Relaxed structures: VRu2Ga

In VRu2Ga, every Ru atom was replaced by Rh or Ir. Each began in the structure of VRu2Ga, and the atoms and the lattice relaxed within its symmetry.

VRu2Ga (Fm-3m), relaxed in LDA (GPAW):
{"group": "Fm-3m", "cell": {"a": 5.909}, "sites": [["Ga", "4b", 0, 0, 0.5], ["Ru", "8c", 0.25, 0.25, 0.25], ["V", "4a", 0, 0, 0]]}

VRu2Ga (Fm-3m), relaxed in rSCAN (VASP):
{"group": "Fm-3m", "cell": {"a": 5.978}, "sites": [["Ga", "4b", 0, 0, 0.5], ["Ru", "8c", 0.25, 0.25, 0.25], ["V", "4a", 0, 0, 0]]}

VRu2Ga (Fm-3m), relaxed in MS-PBEl (VASP):
{"group": "Fm-3m", "cell": {"a": 5.98}, "sites": [["Ga", "4b", 0, 0, 0.5], ["Ru", "8c", 0.25, 0.25, 0.25], ["V", "4a", 0, 0, 0]]}

VRh2Ga (Fm-3m), spin-polarized, unstable to distortion according to a learned potential, relaxed in PBEsol (VASP):
{"group": "Fm-3m", "cell": {"a": 5.997}, "sites": [["Ga", "4b", 0, 0, 0.5], ["Rh", "8c", 0.25, 0.25, 0.25], ["V", "4a", 0, 0, 0]]}

VRh2Ga (Fm-3m), spin-polarized, unstable to distortion according to a learned potential, relaxed in LDA (GPAW):
{"group": "Fm-3m", "cell": {"a": 5.958}, "sites": [["Ga", "4b", 0, 0, 0.5], ["Rh", "8c", 0.25, 0.25, 0.25], ["V", "4a", 0, 0, 0]]}

VRh2Ga (Fm-3m), spin-polarized, unstable to distortion according to a learned potential, relaxed in rSCAN (VASP):
{"group": "Fm-3m", "cell": {"a": 6.033}, "sites": [["Ga", "4b", 0, 0, 0.5], ["Rh", "8c", 0.25, 0.25, 0.25], ["V", "4a", 0, 0, 0]]}

VRh2Ga (Fm-3m), spin-polarized, unstable to distortion according to a learned potential, relaxed in MS-PBEl (VASP):
{"group": "Fm-3m", "cell": {"a": 6.036}, "sites": [["Ga", "4b", 0, 0, 0.5], ["Rh", "8c", 0.25, 0.25, 0.25], ["V", "4a", 0, 0, 0]]}

VIr2Ga (Fm-3m), spin-polarized, unstable to distortion according to a learned potential, relaxed in PBEsol (VASP):
{"group": "Fm-3m", "cell": {"a": 6.046}, "sites": [["Ga", "4b", 0, 0, 0.5], ["Ir", "8c", 0.25, 0.25, 0.25], ["V", "4a", 0, 0, 0]]}

VIr2Ga (Fm-3m), spin-polarized, unstable to distortion according to a learned potential, relaxed in LDA (GPAW):
{"group": "Fm-3m", "cell": {"a": 6.004}, "sites": [["Ga", "4b", 0, 0, 0.5], ["Ir", "8c", 0.25, 0.25, 0.25], ["V", "4a", 0, 0, 0]]}

VIr2Ga (Fm-3m), spin-polarized, unstable to distortion according to a learned potential, relaxed in rSCAN (VASP):
{"group": "Fm-3m", "cell": {"a": 6.077}, "sites": [["Ga", "4b", 0, 0, 0.5], ["Ir", "8c", 0.25, 0.25, 0.25], ["V", "4a", 0, 0, 0]]}

VIr2Ga (Fm-3m), spin-polarized, unstable to distortion according to a learned potential, relaxed in MS-PBEl (VASP):
{"group": "Fm-3m", "cell": {"a": 6.072}, "sites": [["Ga", "4b", 0, 0, 0.5], ["Ir", "8c", 0.25, 0.25, 0.25], ["V", "4a", 0, 0, 0]]}
